Relaxed surfaces of Au (R-3c)

Miller indices refer to the conventional cell with roughly a = 7.4 Å, c = 15.7 Å. A slab's termination, or an adsorbate's site, needn't be the most stable one. Unless it was free, the lattice is the bulk crystal's, which may come from another functional.

A (0001) slab (Au28), relaxed in r2SCAN+rVV10:
28
Lattice="7.4574 0 0 -3.7287 6.4583 0 0 0 22.0974" pbc="T T F"
Au 2.676 0.925 7.15
Au 5.318 1.855 7.15
Au 0.52 2.767 7.071
Au 3.192 3.678 7.15
Au -1.592 4.624 7.071
Au 1.072 5.525 7.071
Au 0 0 7.202
Au 1.596 0.3 9.706
Au 6.4 1.233 9.706
Au 3.19 4.926 9.706
Au 3.729 2.153 9.762
Au 1.063 3.08 9.807
Au -1.592 3.998 9.807
Au 0.53 5.838 9.807
Au 4.258 0.62 12.29
Au 2.136 2.461 12.29
Au 4.791 3.378 12.29
Au 0 4.306 12.335
Au -0.539 1.532 12.392
Au 2.671 5.226 12.392
Au -2.132 6.159 12.392
Au 0 0 14.895
Au -0.537 2.78 14.948
Au 1.59 4.603 14.948
Au -1.053 5.533 14.948
Au 4.801 0.933 15.027
Au 2.137 1.834 15.027
Au 4.249 3.691 15.027

A (02-27) slab (Au84), relaxed in r2SCAN+rVV10 with the first 30 atoms held:
84
Lattice="7.4574 0 0 3.7287 18.2941 0 0 0 25.2617" pbc="T T F"
Au 6.398 8.939 10.828
Au 10.127 13.767 10.772
Au 6.926 4.228 11.041
Au 5.867 17.768 11.166
Au 9.048 8.181 11.35
Au 7.457 12.974 11.258
Au 4.26 3.426 11.474
Au 4.788 12.182 11.744
Au 8.517 17.01 11.687
Au 4.26 7.472 11.956
Au 1.59 2.717 12.081
Au 3.729 16.218 12.173
Au 9.596 11.425 12.265
Au 6.926 6.67 12.39
Au 6.398 1.96 12.603
Au 6.398 15.426 12.659
Au 6.926 10.716 12.872
Au 2.138 5.961 12.997
Au 3.729 1.167 13.089
Au 9.048 14.668 13.18
Au 4.26 9.913 13.305
Au 4.788 5.203 13.518
Au 1.059 0.375 13.574
Au 4.26 13.959 13.787
Au 9.048 9.204 13.912
Au 7.457 4.411 14.004
Au 9.596 17.912 14.096
Au 6.926 13.157 14.221
Au 6.398 8.447 14.434
Au 2.669 3.619 14.49
Au 7.864 11.664 7.589
Au 2.661 9.745 7.84
Au 1.399 4.749 7.874
Au 3.016 0.412 7.997
Au 5.743 1.276 8.023
Au 7.494 8.904 8.043
Au 5.291 10.688 8.007
Au 5.704 13.347 7.952
Au 0.908 2.125 8.14
Au 4.121 17.74 8.082
Au 6.247 3.918 8.347
Au 3.056 12.388 8.347
Au 6.262 16.062 8.307
Au 3.498 15.119 8.356
Au 4.893 8.035 8.509
Au 3.551 3.124 8.552
Au 8.289 14.205 8.678
Au 2.305 7.194 8.755
Au 8.892 16.924 8.775
Au 7.148 6.489 9.343
Au 4.574 5.625 9.769
Au 8.448 10.638 10.016
Au 4.306 1.004 10.324
Au 3.793 9.889 10.437
Au 5.327 14.547 10.385
Au 2.06 4.961 10.498
Au 7.04 0.264 10.576
Au 7.036 17.119 14.685
Au 3.793 7.496 14.826
Au 9.515 12.423 14.764
Au 5.328 2.835 14.882
Au 4.302 16.382 14.937
Au 8.443 6.747 15.243
Au 4.571 11.766 15.506
Au 7.143 10.901 15.935
Au 1.436 0.464 16.505
Au 2.301 10.192 16.522
Au 0.839 3.183 16.6
Au 3.562 14.265 16.724
Au 4.891 9.35 16.758
Au 3.501 2.268 16.913
Au 3.061 4.99 16.935
Au 6.258 13.474 16.917
Au 6.266 1.329 16.973
Au 8.376 15.264 17.147
Au 7.492 8.483 17.222
Au 5.747 16.113 17.24
Au 7.858 17.94 17.178
Au 5.712 4.041 17.312
Au 5.291 6.697 17.259
Au 10.481 16.979 17.274
Au 2.659 7.637 17.421
Au 8.865 12.64 17.391
Au 7.869 5.728 17.678

A (12-32) slab (Au70), relaxed in r2SCAN+rVV10 with the first 20 atoms held:
70
Lattice="10.0523 0 0 -3.5075 10.6689 0 0 0 25.5028" pbc="T T F"
Au 9.283 0.445 10.776
Au -0.545 7.17 11.096
Au 3.129 3.308 11.406
Au 3.415 9.967 11.768
Au 7.09 6.105 12.078
Au 0.77 2.161 12.397
Au 6.584 2.791 12.729
Au 1.276 5.846 12.741
Au 3.636 7.362 12.74
Au 4.256 1.185 12.761
Au -1.051 4.24 12.774
Au 1.012 8.85 12.751
Au 6.039 8.85 12.751
Au -1.611 10.338 12.763
Au 4.763 4.87 13.105
Au 8.495 0.926 13.425
Au -1.391 7.733 13.735
Au 2.403 3.723 14.097
Au 2.57 10.53 14.407
Au 6.302 6.586 14.726
Au 2.765 0.267 7.716
Au 5.865 7.706 7.746
Au 4.636 5.31 7.923
Au 2.88 7.34 7.886
Au 6.666 3.606 7.956
Au -1.492 8.346 7.967
Au 5.427 0.065 8.145
Au -0.614 3.736 8.054
Au 2.074 4.391 8.087
Au -3.378 10.372 8.111
Au 8.032 1.339 8.196
Au 0.319 6.451 8.449
Au 4.079 2.581 8.488
Au 4.157 9.457 9.083
Au 7.688 5.937 9.2
Au 1.369 1.937 9.515
Au 1.606 8.554 10.023
Au 3.345 0.034 10.405
Au 5.816 1.484 10.44
Au 2.886 5.961 10.425
Au 8.138 3.057 10.452
Au 0.532 4.437 10.511
Au 5.512 4.405 10.452
Au 5.274 7.34 10.456
Au -2.463 9.005 10.469
Au 5.001 2.594 14.991
Au 4.488 8.695 15.033
Au -3.249 10.36 15.047
Au 2.646 1.071 15.078
Au 0.021 2.626 15.051
Au 7.446 3.974 15.051
Au -0.283 5.547 15.063
Au 2.187 6.997 15.097
Au 0.418 9.146 15.48
Au 4.163 5.095 15.988
Au 7.897 1.094 16.302
Au -2.132 8.244 16.419
Au 1.453 4.45 17.015
Au 5.213 0.581 17.054
Au 7.552 5.693 17.307
Au 3.459 2.64 17.416
Au 6.146 3.295 17.449
Au 0.105 6.967 17.358
Au 5.402 7.328 17.392
Au 8.919 3.426 17.547
Au 3.517 9.354 17.536
Au 0.896 1.722 17.58
Au -0.856 10.361 17.617
Au 2.767 6.764 17.787
Au 6.212 9.995 17.757

A (22-43) slab (Au84), relaxed in r2SCAN+rVV10 with the first 33 atoms held:
84
Lattice="11.2307 0 0 -2.4759 12.677 0 0 0 24.9884" pbc="T T F"
Au 1.259 2.75 10.499
Au 8.444 8.864 10.619
Au 6.522 4.102 10.741
Au 4.249 1.141 10.861
Au 0.46 5.422 10.966
Au 8.755 6.097 11.102
Au 5.819 6.771 11.238
Au 2.03 11.053 11.343
Au -0.243 8.092 11.463
Au 9.065 3.329 11.585
Au 5.02 9.443 11.705
Au 2.476 8.312 11.876
Au -0.906 10.79 11.979
Au 9.418 0.592 12.082
Au 4.399 12.137 12.254
Au 2.829 5.574 12.373
Au 0.907 0.812 12.495
Au 7.388 10.528 12.615
Au 6.076 2.132 12.72
Au 3.139 2.807 12.856
Au 0.203 3.481 12.993
Au 7.645 7.763 13.098
Au 5.372 4.801 13.217
Au 3.45 0.039 13.339
Au -0.596 6.153 13.459
Au 8.092 5.022 13.63
Au 4.709 7.5 13.734
Au 1.327 9.978 13.837
Au -1.217 8.847 14.008
Au 8.444 2.284 14.128
Au 4.046 10.199 14.25
Au 1.773 7.237 14.369
Au -2.016 11.519 14.475
Au 11.03 0.034 7.532
Au -0.013 12.117 7.529
Au 6.704 10.667 7.601
Au 8.285 0.62 7.713
Au 0.511 2.651 7.682
Au 5.737 1.592 7.804
Au 5.099 4.266 8.066
Au -1.949 10.019 8.125
Au 7.792 3.373 8.234
Au 3.137 2.074 8.3
Au 1.984 4.772 8.518
Au 7.199 6.057 8.728
Au 9.736 7.347 8.71
Au 2.451 11.883 8.719
Au 10.104 4.624 8.867
Au 4 6.58 9.106
Au 1.266 7.323 9.093
Au 6.014 8.559 9.133
Au 3.236 9.242 9.297
Au 0.432 9.93 9.357
Au 9.999 1.773 9.582
Au 5.061 11.336 9.663
Au 1.806 0.041 10.042
Au 7.934 11.621 10.114
Au 7.161 1.383 10.256
Au 3.819 3.931 10.449
Au 6.209 12.109 14.58
Au 5.933 0.254 14.706
Au 10.913 1.482 14.851
Au 1.957 4.421 14.858
Au 4.771 3.063 15.261
Au 2.436 1.692 15.381
Au 7.709 9.467 15.428
Au 8.768 6.91 15.707
Au 4.058 5.696 15.859
Au 6.678 4.977 16.012
Au 0.242 11.586 16.006
Au 0.107 6.028 16.25
Au 9.253 4.183 16.254
Au 6.064 7.525 16.261
Au 0.578 8.838 16.291
Au 3.347 8.247 16.376
Au 7.022 2.429 16.653
Au 5.371 10.021 16.842
Au 2.709 10.836 16.798
Au 0.517 3.304 16.88
Au 4.613 0.859 16.991
Au 7.511 11.657 17.041
Au 0.912 0.543 17.29
Au 9.543 1.644 17.343
Au 4.836 12.578 17.324

A (13-44) slab (Au98), relaxed in r2SCAN+rVV10 with the first 38 atoms held:
98
Lattice="10.0523 0 0 2.0249 15.2727 0 0 0 26.2662" pbc="T T F"
Au 3.129 3.775 11.021
Au 10.801 12.428 11.058
Au 7.09 6.641 11.259
Au 8.442 10.929 11.291
Au 6.039 9.457 11.506
Au 11.065 9.457 11.506
Au 3.636 7.985 11.722
Au 4.987 12.273 11.753
Au 1.276 6.486 11.954
Au 8.948 15.139 11.991
Au 0.77 2.792 12.176
Au 9.001 4.904 12.231
Au 6.584 3.466 12.408
Au 4.763 5.577 12.463
Au 8.662 8.503 12.648
Au 4.256 1.883 12.685
Au 1.897 0.385 12.918
Au 2.57 11.37 12.886
Au 6.545 14.185 13.133
Au 11.571 14.185 13.133
Au 9.168 12.713 13.349
Au 8.495 1.729 13.38
Au 2.403 4.595 13.618
Au 6.808 11.215 13.581
Au 6.302 7.521 13.803
Au 4.481 9.633 13.858
Au 2.064 8.194 14.035
Au 10.295 10.306 14.09
Au 9.789 6.612 14.312
Au 4.142 13.232 14.275
Au 6.077 0.825 14.513
Au 7.429 5.114 14.545
Au 5.026 3.641 14.76
Au 10.052 3.641 14.76
Au 2.623 2.169 14.976
Au 3.975 6.457 15.007
Au 0.264 0.671 15.208
Au 7.935 9.324 15.245
Au 2.699 0.11 7.948
Au 9.603 2.505 8.076
Au 7.281 14.503 8.215
Au 2.007 14.987 8.276
Au 7.496 0.753 8.48
Au 3.936 2.572 8.592
Au 5.347 10.028 8.601
Au 7.631 11.515 8.552
Au 9.763 13.26 8.567
Au 2.701 8.703 8.691
Au 2.298 12.258 8.675
Au 8.125 5.941 8.925
Au 5.051 12.767 8.874
Au 10.238 10.373 8.978
Au 5.279 7.419 9.292
Au 7.846 8.776 9.316
Au 10.356 7.538 9.422
Au 2.865 6.111 9.615
Au 1.549 1.848 9.741
Au 5.466 4.686 9.711
Au 10.528 4.667 9.765
Au 7.97 3.382 10.01
Au 5.786 1.725 10.351
Au 3.432 10.528 10.461
Au 3.536 0.094 10.628
Au 7.418 13.318 10.668
Au 9.193 0.882 10.814
Au 3.082 14.041 10.762
Au 1.87 12.346 15.465
Au 9.986 14.332 15.455
Au 5.75 15.018 15.648
Au 7.548 12.941 15.654
Au 5.269 11.362 15.946
Au 7.776 2.612 15.989
Au 2.832 9.832 16.103
Au 1.595 5.573 16.272
Au 10.389 8.392 16.298
Au 5.419 8.511 16.254
Au 9.535 11.255 16.465
Au 7.964 6.917 16.648
Au 5.453 1.862 17.13
Au 6.205 4.755 17.128
Au 3.422 3.702 17.211
Au 3.242 14.28 17.215
Au 0.882 2.479 17.309
Au 9.209 4.611 17.255
Au 8.852 0.589 17.592
Au 8.381 14.655 17.807
Au 4.04 6.286 17.853
Au 3.048 0.911 17.981
Au 5.836 13.341 17.996
Au 10.91 13.055 18.108
Au 3.477 11.738 18.184
Au 8.516 9.267 18.26
Au 1.596 7.357 18.415
Au 11.222 10.173 18.424
Au 6.042 10.529 18.553
Au 6.273 7.687 18.69
Au 3.771 8.986 18.655
Au 8.292 12.067 18.708

A (21-31) slab (Au70), relaxed in r2SCAN+rVV10 with the first 20 atoms held:
70
Lattice="6.7406 0 0 1.1055 15.3666 0 0 0 25.9338" pbc="T T F"
Au 3.596 6.763 10.892
Au 5.694 12.594 11.259
Au 6.616 2.996 11.589
Au 1.86 8.736 11.933
Au 3.845 14.476 12.277
Au 4.768 4.879 12.607
Au 6.866 10.71 12.974
Au 5.005 0.422 13.149
Au 1.398 4.746 13.139
Au 6.449 7.002 13.138
Au 4.6 9.142 13.126
Au 2.841 11.326 13.128
Au 1.106 13.557 13.139
Au 3.246 2.606 13.151
Au 0.98 1.038 13.304
Au 3.078 6.869 13.67
Au 5.106 12.638 14.001
Au 5.986 3.011 14.345
Au 1.23 8.751 14.688
Au 3.258 14.52 15.019
Au 6.235 5.024 7.409
Au 1.201 10.504 7.62
Au 2.424 1.073 7.957
Au 4.025 3.257 8.151
Au 4.444 6.916 8.174
Au 7.13 7.604 8.2
Au 5.439 0.84 8.322
Au 2.146 5.372 8.29
Au 5.301 9.754 8.295
Au 3.508 11.911 8.321
Au 1.82 14.235 8.358
Au 6.321 12.534 8.453
Au 0.547 2.917 8.76
Au 2.685 8.752 9.081
Au 4.544 14.381 9.419
Au 5.359 4.816 9.962
Au 7.422 10.594 10.283
Au 1.604 1.029 10.602
Au 4.305 1.723 10.714
Au 2.576 3.904 10.676
Au 0.895 6.183 10.737
Au 5.853 8.327 10.723
Au 2.325 12.766 10.726
Au 7.154 14.877 10.72
Au 4.019 10.483 10.751
Au 4.199 4.889 15.343
Au 1.937 3.312 15.497
Au 5.152 7.742 15.476
Au 6.56 14.335 15.539
Au 3.929 1.345 15.577
Au 6.952 5.556 15.552
Au 3.518 10.057 15.55
Au 1.775 12.268 15.597
Au 6.246 10.664 15.658
Au 0.313 1.112 15.995
Au 2.407 6.945 16.453
Au 4.374 12.474 16.882
Au 6.967 8.17 17.562
Au 1.832 10.418 17.72
Au 2.557 14.322 17.743
Au 0.317 3.83 17.809
Au 5.266 5.989 17.798
Au 2.878 4.667 17.864
Au 3.995 8.571 17.934
Au 6.988 12.923 17.937
Au 5.166 15.074 17.921
Au 2.174 1.764 18.027
Au 4.683 2.7 18.006
Au 5.777 10.537 18.371
Au 6.43 0.782 18.644

A (12-35) slab (Au84), relaxed in r2SCAN+rVV10 with the first 36 atoms held:
84
Lattice="6.7406 0 0 -2.6154 19.2943 0 0 0 25.6125" pbc="T T F"
Au 5.343 0.101 10.82
Au 2.49 2.351 11.024
Au 3.145 5.091 10.951
Au 3.662 7.871 11.014
Au 4.25 10.613 11.015
Au 4.88 13.368 10.988
Au -1.23 16.123 10.96
Au -0.643 18.866 10.961
Au 0.292 7.341 11.155
Au 2.14 14.568 11.375
Au -0.225 2.514 11.638
Au 1.51 9.765 11.948
Au 3.245 17.016 12.258
Au 0.879 4.963 12.521
Au 2.728 12.19 12.741
Au 3.662 0.665 12.935
Au 4.25 3.407 12.936
Au 4.88 6.162 12.908
Au 5.511 8.918 12.881
Au -0.643 11.66 12.882
Au -0.125 14.439 12.945
Au 0.529 17.18 12.872
Au 0.292 0.135 13.076
Au 2.14 7.362 13.295
Au 3.9 14.603 13.559
Au 1.51 2.56 13.869
Au 3.245 9.81 14.179
Au -1.736 17.051 14.442
Au 2.728 4.984 14.661
Au 5.511 1.712 14.801
Au 6.098 4.454 14.803
Au 0.529 9.974 14.792
Au 2.265 18.251 14.829
Au -0.125 7.234 14.865
Au 1.047 12.753 14.855
Au 1.634 15.496 14.857
Au 1.579 14.064 7.199
Au 6.013 3.094 7.345
Au 0.351 8.558 7.436
Au -1.288 13.245 7.543
Au -0.738 16.049 7.526
Au 1.973 16.828 7.453
Au 3.037 2.175 7.609
Au -0.251 5.866 7.649
Au 4.923 10.494 7.745
Au 0.786 11.418 7.721
Au 5.127 0.341 7.78
Au -0.032 18.697 8.049
Au 3.95 4.897 8.093
Au 4.591 7.733 8.322
Au 1.407 4.023 8.932
Au 2.02 6.798 8.94
Au 2.537 9.577 8.923
Au 3.161 12.334 8.9
Au 3.687 15.057 8.896
Au 0.738 1.274 9.003
Au 4.223 17.773 8.961
Au 0.261 14.458 9.479
Au 4.756 2.537 9.655
Au -0.246 9.665 9.855
Au 1.44 17.046 10.133
Au 5.882 5.017 10.334
Au 0.917 12.095 10.596
Au 2.347 0.202 15.335
Au 3.929 7.25 15.493
Au 4.937 11.515 15.599
Au -1.052 14.623 15.786
Au 3.232 2.796 16.153
Au 3.222 13.584 16.439
Au 0.618 2.622 16.738
Au 2.316 11.027 16.714
Au 1.101 5.351 16.825
Au 1.696 8.064 16.836
Au 3.555 16.33 16.778
Au -2.525 19.148 16.777
Au -0.617 17.205 17.039
Au 5.149 4.424 17.371
Au 4.101 9.19 17.425
Au 0.084 12.687 17.428
Au -0.884 7.129 17.582
Au -0.126 9.972 17.557
Au 1.151 15.23 17.571
Au 1.738 18.266 17.602
Au 4.994 1.622 17.767

A (21-34) slab (Au70), relaxed in r2SCAN+rVV10 with the first 20 atoms held:
70
Lattice="6.7406 0 0 1.5098 17.9226 0 0 0 24.3143" pbc="T T F"
Au 6.098 13.811 10.365
Au 3.145 6.97 10.648
Au 0.124 0.155 11.002
Au 5.511 11.214 11.245
Au 2.49 4.399 11.598
Au 7.787 15.481 11.882
Au 5.343 2.203 12.128
Au 6.515 4.751 12.127
Au 2.14 9.874 12.138
Au 0.879 7.354 12.176
Au 4.88 8.614 12.157
Au 3.245 12.476 12.187
Au 4.417 15.025 12.186
Au 5.635 17.575 12.157
Au 1.973 1.747 12.432
Au 7.27 12.829 12.716
Au 4.25 6.014 13.069
Au 2.895 17.072 13.313
Au 6.615 10.257 13.666
Au 3.662 3.416 13.95
Au 1.347 1.8 7.549
Au 3.721 2.957 7.642
Au 4.869 17.837 7.721
Au 6.309 3.911 7.786
Au 1.849 10.64 7.814
Au 6.986 13.147 7.878
Au 4.092 5.661 7.97
Au 2.28 17 7.997
Au 5.073 8.172 8.096
Au 4.691 14.983 8.123
Au 2.228 7.904 8.206
Au 5.861 10.722 8.196
Au 5.665 1.137 8.554
Au 3.916 12.48 8.946
Au 1.547 5.322 9.006
Au 2.152 14.574 9.378
Au 6.693 16.417 9.399
Au 3.63 9.782 9.819
Au 5.96 6.492 10.044
Au 7.126 9.046 10.006
Au 3.342 1.533 10.087
Au 0.729 2.808 10.133
Au 4.742 3.974 10.12
Au 1.445 11.868 10.206
Au 3.905 16.739 10.196
Au 5.856 0.488 14.118
Au 1.575 5.36 14.108
Au 5.018 13.253 14.194
Au 2.29 14.419 14.181
Au 6.419 15.695 14.227
Au 2.634 8.181 14.309
Au 3.801 10.735 14.271
Au 6.13 7.446 14.496
Au 3.068 0.81 14.916
Au 0.867 2.653 14.936
Au 1.473 11.905 15.309
Au 5.844 4.748 15.368
Au 4.096 16.091 15.76
Au 3.899 6.505 16.118
Au 0.792 9.323 16.109
Au 5.069 2.244 16.191
Au 4.688 9.056 16.219
Au 0.74 0.227 16.318
Au 5.668 11.567 16.344
Au 2.774 4.08 16.436
Au 1.17 6.588 16.5
Au 3.451 13.316 16.529
Au 6.401 17.313 16.593
Au 6.039 14.271 16.672
Au 1.672 15.427 16.765

A (11-23) slab (Au112), relaxed in r2SCAN+rVV10 with the first 42 atoms held:
112
Lattice="12.5164 0 0 2.817 13.1836 0 0 0 26.3299" pbc="T T F"
Au 10.047 4.874 11.014
Au 11.456 11.466 11.014
Au 7.247 2.555 11.165
Au 8.656 9.147 11.165
Au 7.462 5.955 11.388
Au 8.87 12.547 11.388
Au 9.459 0.884 11.594
Au 10.867 7.476 11.594
Au 3.527 0.504 11.817
Au 4.935 7.096 11.817
Au 13.136 5.861 12.082
Au 14.545 12.453 12.082
Au 1.002 1.688 12.276
Au 2.41 8.28 12.276
Au 2.792 4.107 12.47
Au 4.201 10.699 12.47
Au 10.993 2.873 12.736
Au 12.402 9.464 12.736
Au 5.062 2.493 12.958
Au 6.47 9.085 12.958
Au 8.467 4.013 13.165
Au 9.876 10.605 13.165
Au 7.273 0.822 13.387
Au 8.682 7.414 13.387
Au 5.881 5.095 13.539
Au 7.29 11.686 13.539
Au 10.89 5.696 13.79
Au 12.299 12.288 13.79
Au 3.383 6.298 14.041
Au 4.791 12.89 14.041
Au 13.099 3.979 14.192
Au 14.507 10.571 14.192
Au 11.905 0.788 14.415
Au 13.313 7.38 14.415
Au 2.794 2.308 14.622
Au 4.202 8.9 14.622
Au 9.379 1.928 14.844
Au 10.787 8.52 14.844
Au 5.063 0.693 15.11
Au 6.472 7.285 15.11
Au 6.854 3.112 15.304
Au 8.262 9.704 15.304
Au 10.804 8.399 7.409
Au 3.537 9.312 7.436
Au 2.087 2.686 7.474
Au 13.406 10.331 7.714
Au 12.015 3.78 7.792
Au 1.847 5.3 7.941
Au 3.219 11.917 7.967
Au 9.439 4.674 8.139
Au 5.841 10.651 8.142
Au 4.457 4.012 8.157
Au 8.459 9.573 8.243
Au 10.773 11.122 8.154
Au 2.881 0.243 8.349
Au 4.302 6.815 8.315
Au 7.266 2.982 8.416
Au 6.776 5.601 8.553
Au 8.187 12.217 8.594
Au 14.155 7.862 8.802
Au 12.617 1.298 8.89
Au 11.853 6.249 9.037
Au 13.282 12.719 9.171
Au 7.74 0.415 9.276
Au 9.992 2.299 9.301
Au 9.113 7.077 9.303
Au 5.107 1.592 9.555
Au 6.514 8.138 9.576
Au 11.846 9.061 9.764
Au 4.101 9.202 10.144
Au 2.62 2.632 10.161
Au 12.542 3.667 10.526
Au 2.783 5.959 10.462
Au 14.156 10.306 10.523
Au 4.195 12.563 10.47
Au 5.138 4.347 10.819
Au 6.557 10.933 10.807
Au 8.568 5.474 15.51
Au 9.98 12.062 15.515
Au 4.349 4.367 15.735
Au 5.733 10.941 15.717
Au 10.934 3.947 15.872
Au 12.334 10.486 15.88
Au 1.79 5.469 16.165
Au 2.028 8.763 16.346
Au 3.261 12.08 16.258
Au 0.6 2.193 16.423
Au 13.089 13.134 16.553
Au 11.835 6.635 16.746
Au 2.858 0.578 16.978
Au 4.296 7.144 16.99
Au 7.83 1.132 17.143
Au 9.284 7.712 17.132
Au 5.17 2.278 17.477
Au 6.526 8.875 17.477
Au 7.071 6.266 17.828
Au 8.424 12.831 17.816
Au 2.63 3.281 17.901
Au 10.238 2.42 18.045
Au 3.959 9.917 17.952
Au 7.545 3.641 18.095
Au 9.807 5.177 18.138
Au 11.576 9.045 18.116
Au 8.903 10.209 18.093
Au 12.54 4.333 18.207
Au 11.142 11.782 18.15
Au 13.912 11.089 18.26
Au 12.252 0.513 18.394
Au 6.21 11.441 18.39
Au 4.91 4.822 18.484
Au 2.359 5.895 18.796
Au 14.162 8.454 18.976

A (20-25) slab (Au70), relaxed in r2SCAN+rVV10 with the first 28 atoms held:
70
Lattice="7.4574 0 0 -3.7287 14.9483 0 0 0 25.1854" pbc="T T F"
Au 1.059 5.013 10.471
Au 4.26 8.514 10.562
Au -2.138 12.093 10.715
Au 3.729 0.748 10.912
Au 5.867 4.351 11.109
Au -0.531 7.929 11.262
Au 2.669 11.431 11.353
Au 6.398 0.113 11.591
Au 3.198 3.615 11.683
Au 2.138 7.193 11.836
Au 0 10.796 12.033
Au -2.138 14.4 12.23
Au 0.531 3.03 12.382
Au 4.788 6.531 12.474
Au 4.788 10.162 12.712
Au 0.531 13.663 12.803
Au 5.319 2.294 12.956
Au 0 5.897 13.153
Au 2.138 9.5 13.35
Au 3.198 13.078 13.503
Au 2.669 1.631 13.594
Au 2.669 5.262 13.832
Au -0.531 8.764 13.923
Au -1.59 12.342 14.076
Au 0 0.997 14.273
Au 5.319 4.6 14.47
Au 4.26 8.179 14.623
Au 1.059 11.68 14.714
Au 0.45 8.651 7.469
Au 2.918 4.699 7.65
Au 0.022 0.549 7.847
Au -1.693 11.912 7.75
Au 0.502 5.965 7.852
Au 2.872 7.543 8.039
Au 1.037 11.301 8.005
Au 0.631 3.233 8.233
Au 5.597 4.472 8.205
Au 1.183 14.724 8.25
Au 5.619 7.265 8.36
Au 3.613 10.254 8.407
Au 3.228 2.126 8.477
Au 3.277 12.978 8.933
Au -1.475 14.323 8.872
Au -1.145 9.842 9.357
Au 5.828 2.074 9.567
Au 3.77 5.754 9.974
Au 1.565 9.254 10.02
Au 0.588 12.869 10.186
Au 1.076 1.434 10.308
Au 4.804 0.31 14.878
Au 0.589 3.832 14.999
Au 1.565 7.439 15.165
Au 3.769 10.939 15.209
Au -1.642 14.615 15.627
Au -1.144 6.848 15.831
Au 5.975 2.389 16.302
Au 3.275 3.725 16.26
Au 3.211 14.602 16.729
Au 3.607 6.449 16.789
Au -1.83 9.422 16.819
Au 1.181 1.974 16.928
Au -1.858 12.208 16.979
Au 0.62 13.464 16.957
Au 2.877 9.159 17.148
Au 1.033 5.39 17.189
Au 3.75 1.199 17.331
Au 0.509 10.728 17.329
Au 5.756 4.791 17.45
Au 2.918 12.017 17.524
Au 0.459 8.041 17.717

A (21-31) slab (Au70), relaxed in r2SCAN+rVV10 with the first 27 atoms held:
70
Lattice="6.7406 0 0 1.1055 15.3666 0 0 0 25.9468" pbc="T T F"
Au 6.866 10.71 10.906
Au 5.005 0.422 11.082
Au 3.246 2.606 11.083
Au 1.398 4.746 11.071
Au 6.449 7.002 11.071
Au 4.6 9.142 11.059
Au 2.841 11.326 11.06
Au 1.106 13.557 11.071
Au 0.98 1.038 11.236
Au 3.078 6.869 11.602
Au 5.106 12.638 11.933
Au 5.986 3.011 12.277
Au 1.23 8.751 12.62
Au 3.258 14.52 12.951
Au 4.25 4.984 13.318
Au 3.833 1.276 13.482
Au 1.985 3.416 13.47
Au 6.966 5.601 13.472
Au 5.231 7.832 13.482
Au 3.495 10.063 13.493
Au 1.736 12.247 13.495
Au 6.628 14.387 13.483
Au 6.211 10.679 13.647
Au 0.463 1.143 14.014
Au 2.491 6.912 14.345
Au 4.476 12.652 14.688
Au 5.355 3.026 15.032
Au 1.946 8.381 7.324
Au 4.641 14.596 7.717
Au 5.229 4.669 7.944
Au 7.484 10.662 8.187
Au 1.74 1.115 8.507
Au 4.463 1.78 8.563
Au 2.621 3.917 8.623
Au 0.82 6.07 8.572
Au 5.888 8.383 8.62
Au 3.853 10.328 8.562
Au 2.446 12.778 8.559
Au 7.301 14.888 8.646
Au 3.618 6.729 8.745
Au 5.646 12.468 9.08
Au 6.752 2.989 9.432
Au 1.861 8.696 9.972
Au 3.828 14.429 10.288
Au 4.778 4.88 10.614
Au 0.781 8.894 15.36
Au 2.658 14.474 15.653
Au 2.53 2.067 15.833
Au 7.097 12.921 15.823
Au 0.945 4.389 15.883
Au 5.992 6.632 15.895
Au 3.998 8.632 15.854
Au 2.458 11.046 15.898
Au 5.372 15.2 15.855
Au 3.67 5.029 16.008
Au 5.32 10.882 16.626
Au 6.554 0.96 16.803
Au 1.472 6.601 17.705
Au 4.512 2.431 17.805
Au 6.432 8.73 17.929
Au 2.655 0.349 18.109
Au 5.963 4.786 18.06
Au 4.235 7.076 18.148
Au 2.461 9.226 18.112
Au 5.588 13.541 18.131
Au 1.193 2.802 18.226
Au 1.617 14.023 18.222
Au 7.455 11.374 18.267
Au 3.423 11.935 18.376
Au 3.138 4.621 18.673
